Relaxed structures from a DFT study of interstitial O at the asymmetric 104° grain boundary (2 -3 5)/(-1 0 -1) in MnP-type NiSi

They can include metastable forms and reference structures, such as a clean host or a free molecule. Learned potentials proposed many of the starting structures, and made any amorphous part.

The boundary with its guests taken out again (160 Ni and 160 Si atoms), relaxed in r2SCAN:
320
Lattice="8.2657 0 0.0044 -1.4951 15.2944 -0.0064 -1.4775 7.4431 30.5186" pbc="T T T"
Si 2.784 13.958 0.043
Si 3.819 9.485 0.315
Ni 2.879 11.594 0.393
Ni 6.955 11.557 0.355
Si -0.267 15.288 0.494
Ni 0.713 13.202 0.641
Ni 4.889 13.264 0.674
Si 1.869 3.713 0.823
Si 0.898 8.214 0.811
Ni 0.934 5.829 0.893
Ni 5.028 5.779 0.858
Si 0.819 10.837 0.906
Ni 7.111 7.426 1.256
Ni 3.015 7.48 1.267
Si 7.316 2.39 1.361
Si 7.134 5.033 1.377
Si 6.226 9.554 1.392
Ni 1.781 15.263 1.703
Ni 5.969 15.33 1.75
Ni 5.26 1.635 1.91
Ni 1.184 1.711 1.923
Si 4.281 3.729 1.869
Si -1.315 13.246 1.878
Si 5.095 7.439 2.442
Si 4.119 11.941 2.409
Si 3.899 14.583 2.367
Ni 0.018 9.507 2.603
Ni 4.207 9.559 2.608
Si 2.145 6.17 2.929
Ni 2.06 11.169 2.935
Ni 6.235 11.22 2.943
Si 1.125 13.292 2.928
Si 3.2 1.672 3.127
Ni 6.326 3.699 3.064
Ni 2.243 3.789 3.078
Si 2.163 8.813 3.125
Ni 0.085 5.383 3.381
Ni 4.279 5.427 3.366
Si 0.197 3.008 3.638
Si -0.771 7.518 3.565
Si -1.013 15.655 3.705
Si 0.031 11.19 4.133
Ni 3.163 13.247 4.146
Ni -0.9 13.304 4.145
Si 5.654 1.667 4.173
Ni 5.161 14.888 4.326
Ni 1.056 14.953 4.474
Si 6.296 5.368 4.558
Ni 1.302 7.478 4.721
Ni 5.489 7.542 4.708
Si 5.434 9.927 4.685
Si 5.299 12.549 4.705
Si 3.459 4.079 5.07
Si 3.408 6.738 5.118
Ni -0.734 9.157 5.207
Ni 3.597 1.746 5.322
Ni 7.725 1.664 5.312
Ni 3.391 9.1 5.257
Si 2.418 11.243 5.266
Ni 1.387 3.336 5.677
Ni 5.556 3.325 5.69
Si 0.348 5.391 5.677
Si 3.136 14.951 5.682
Si 0.072 16.381 6.127
Si 0.418 13.589 6.23
Ni 4.476 11.199 6.391
Ni 0.338 11.272 6.394
Si 1.382 9.176 6.451
Ni 6.569 12.873 6.628
Si 5.72 15.108 6.571
Ni 2.437 5.401 6.69
Ni 6.547 5.43 6.784
Si 7.564 3.26 6.881
Si 6.762 7.773 6.862
Ni 2.533 12.907 6.896
Ni 4.625 7.073 7.022
Ni 0.678 7.117 7.096
Si 6.546 10.423 7.063
Si 4.567 1.885 7.33
Si 4.466 4.508 7.388
Si 4.09 9.281 7.751
Ni 3.783 15.069 7.858
Si 4.683 12.847 7.989
Si 1.805 3.646 8.075
Si 2.856 6.867 8.321
Si -0.166 15.412 8.266
Si 1.228 11.059 8.459
Ni 6.103 14.406 8.698
Ni 6.138 8.831 8.836
Ni 2.051 8.948 8.828
Ni 3.387 11.271 8.812
Ni -0.861 11.725 8.795
Si 1.838 14.248 8.767
Si 7.166 4.951 8.912
Ni -0.197 2.934 9.037
Ni 3.744 3.007 9.039
Si -0.022 7.927 9.014
Si 4.953 16.684 9.013
Ni 1.017 5.701 9.107
Ni 5.101 5.769 9.13
Ni 1.35 12.567 10.234
Ni 2.999 15.95 10.157
Ni 0.158 9.799 10.31
Ni 5.429 12.604 10.259
Si -0.685 13.568 10.307
Ni -1.21 15.976 10.273
Si 0.912 16.849 10.348
Ni 5.884 3.622 10.4
Ni 4.228 9.573 10.367
Ni 1.71 3.727 10.476
Ni 7.165 6.651 10.492
Ni 2.988 6.752 10.533
Si 6.3 10.54 10.459
Si 5.122 7.538 10.618
Si 3.818 4.613 10.659
Si 4.963 14.885 10.832
Si 3.418 11.761 11.024
Si 2.152 8.854 11.145
Si 0.935 5.814 11.31
Si -1.874 18.039 11.267
Si 2.422 14.156 11.569
Si 3.871 17.243 11.807
Si 1.092 11.095 11.945
Si 6.765 4.993 11.981
Si -0.173 8.123 11.954
Si -0.343 15.431 12.336
Si 6.462 12.334 12.37
Si 2.594 3.196 12.528
Si 5.186 9.297 12.506
Ni 0.321 13.268 12.508
Ni 4.412 13.296 12.526
Ni 1.788 16.278 12.514
Si 3.935 6.301 12.631
Ni 5.844 16.263 12.627
Ni 4.7 4.112 12.736
Ni -0.973 10.193 12.66
Ni 3.132 10.198 12.734
Ni 0.54 4.144 12.816
Ni 6.052 7.18 12.77
Ni 1.861 7.256 12.814
Ni -1.657 14.117 13.941
Ni 2.427 14.158 13.936
Ni -0.27 17.192 13.987
Ni 2.639 5.044 14.142
Ni 5.294 11.074 14.068
Ni 3.812 17.218 14.059
Ni 6.712 5.034 14.212
Ni -0.188 8.108 14.231
Ni 4.001 8.088 14.179
Ni 1.113 11.099 14.176
Si 3.235 12.016 14.196
Si 4.545 15.035 14.155
Si 5.93 18.111 14.212
Si 0.571 5.943 14.358
Si 1.945 8.975 14.424
Si 0.37 13.249 14.775
Si 1.74 16.288 14.787
Si -0.949 10.215 14.942
Si 4.649 4.11 14.977
Si 6.024 7.187 15.023
Si -0.714 15.539 15.499
Si 0.661 18.616 15.545
Si 6.258 12.512 15.58
Si 3.569 6.438 15.736
Si 4.939 9.478 15.747
Si 3.364 13.751 16.098
Si 4.738 16.783 16.164
Si -0.62 4.615 16.31
Si 2.074 10.71 16.326
Ni 4.196 11.628 16.346
Ni 1.308 14.638 16.343
Ni 5.497 14.619 16.291
Ni -1.403 17.692 16.31
Si 0.765 7.691 16.367
Ni 2.671 17.683 16.38
Ni 1.498 5.508 16.463
Ni 5.579 5.534 16.535
Ni 0.016 11.652 16.454
Ni 2.882 8.568 16.586
Ni 6.967 8.609 16.581
Ni 3.448 15.471 17.708
Ni 4.769 18.583 17.706
Ni 2.178 12.529 17.788
Ni -0.743 15.546 17.752
Ni 0.609 18.615 17.786
Ni -0.534 6.463 17.895
Ni 6.283 12.534 17.862
Si 1.374 16.426 17.891
Ni 3.521 6.449 18.008
Ni 0.898 9.43 17.996
Ni 4.989 9.459 18.014
Si 0.123 13.429 18.016
Si 2.715 19.531 17.994
Si 5.652 7.295 18.186
Si -1.153 10.392 18.152
Si -1.455 17.733 18.541
Si 4.217 11.631 18.578
Si 5.483 14.603 18.568
Si 1.438 5.483 18.715
Si 2.888 8.571 18.953
Si 4.374 16.912 19.212
Si 5.688 19.982 19.248
Si 3.157 13.873 19.377
Si 1.892 10.966 19.498
Si 0.347 7.841 19.69
Si 0.187 15.189 19.904
Si 1.491 18.114 19.863
Ni 2.321 15.974 19.989
Ni -1.855 16.075 20.03
Ni 3.6 18.999 20.046
Si -0.99 12.187 20.063
Ni -0.575 19.104 20.122
Si 4.397 5.877 20.174
Ni 6.519 6.751 20.249
Si 5.994 9.158 20.215
Ni 5.152 12.928 20.212
Ni 1.082 13.153 20.155
Ni -0.119 10.122 20.263
Ni 3.959 10.159 20.288
Ni 2.311 6.776 20.365
Ni 0.209 16.958 21.392
Ni 4.292 17.025 21.415
Si 0.357 6.043 21.509
Si 5.332 14.799 21.508
Ni 1.565 19.719 21.483
Ni 5.506 19.793 21.485
Si -1.857 17.775 21.61
Ni 6.171 11.001 21.727
Ni 1.923 11.455 21.711
Ni 3.258 13.779 21.694
Ni -0.829 13.895 21.686
Ni -0.794 8.32 21.824
Si 3.472 8.478 21.755
Si 4.082 11.667 22.063
Si 2.454 15.859 22.201
Si 5.476 7.314 22.256
Si 3.504 19.08 22.447
Si 0.627 9.88 22.533
Ni 1.527 7.658 22.664
Si 1.219 13.446 22.771
Si 0.844 18.218 23.134
Si 0.742 20.841 23.192
Ni 4.631 15.609 23.426
Si -1.237 12.303 23.46
Ni 0.684 15.653 23.5
Ni 2.777 9.82 23.626
Si -2.254 19.466 23.641
Si -1.452 14.953 23.661
Ni -1.238 17.297 23.738
Ni 2.872 17.326 23.832
Ni -1.26 9.854 23.894
Si -0.411 7.618 23.951
Ni 0.833 11.528 24.131
Ni 4.971 11.454 24.128
Si 3.927 13.551 24.071
Si 4.891 9.137 24.292
Si 5.237 6.346 24.395
Si 2.173 7.775 24.84
Si 4.961 17.335 24.845
Ni -0.247 19.401 24.832
Ni 3.923 19.391 24.845
Ni 1.713 20.981 25.2
Ni -2.416 21.063 25.21
Si 2.891 11.483 25.256
Ni 1.918 13.627 25.265
Ni 6.043 13.569 25.315
Si 1.901 15.988 25.404
Si 1.85 18.647 25.452
Si 0.011 10.177 25.817
Si -0.124 12.799 25.838
Ni -0.18 15.184 25.814
Ni 4.008 15.248 25.802
Ni 4.253 7.773 26.048
Si -0.986 17.358 25.964
Ni 0.149 7.839 26.196
Si -0.344 21.06 26.35
Ni 6.209 9.423 26.377
Ni 2.147 9.479 26.376
Si 5.279 11.536 26.389
Si 6.322 7.071 26.817
Si 5.112 19.718 26.884
Si 6.081 15.208 26.957
Ni 5.224 17.343 27.141
Ni 1.03 17.299 27.156
Si 3.147 13.914 27.398
Ni 3.066 18.937 27.444
Si 2.11 21.054 27.395
Ni -1.016 19.028 27.459
Si 4.185 9.434 27.594
Ni -0.925 11.506 27.579
Ni 3.249 11.558 27.587
Si 3.164 16.556 27.593
Ni 1.102 13.168 27.914
Ni 5.291 13.219 27.919
Si 1.19 10.786 28.113
Si 0.214 15.287 28.08
Si 1.41 8.143 28.155
Si 6.625 9.48 28.645
Ni 4.125 21.016 28.599
Ni 0.05 21.091 28.612
Si 1.029 18.998 28.653
Ni -0.66 7.396 28.772
Ni 3.529 7.463 28.819
Si -0.917 13.172 29.13
Si -1.825 17.693 29.145
Si -2.007 20.337 29.161
Ni 2.295 15.246 29.255
Ni -1.801 15.301 29.266
Si 4.491 11.889 29.617
Ni 4.375 16.897 29.629
Si 4.411 14.512 29.712
Ni 0.282 16.947 29.664
Si 3.44 19.014 29.699
Ni 0.421 9.462 29.848
Ni 4.596 9.525 29.881
Si 5.576 7.439 30.028
Ni 2.43 11.132 30.129
Ni -1.645 11.169 30.167
Si 1.49 13.241 30.207
Si 2.525 8.768 30.479
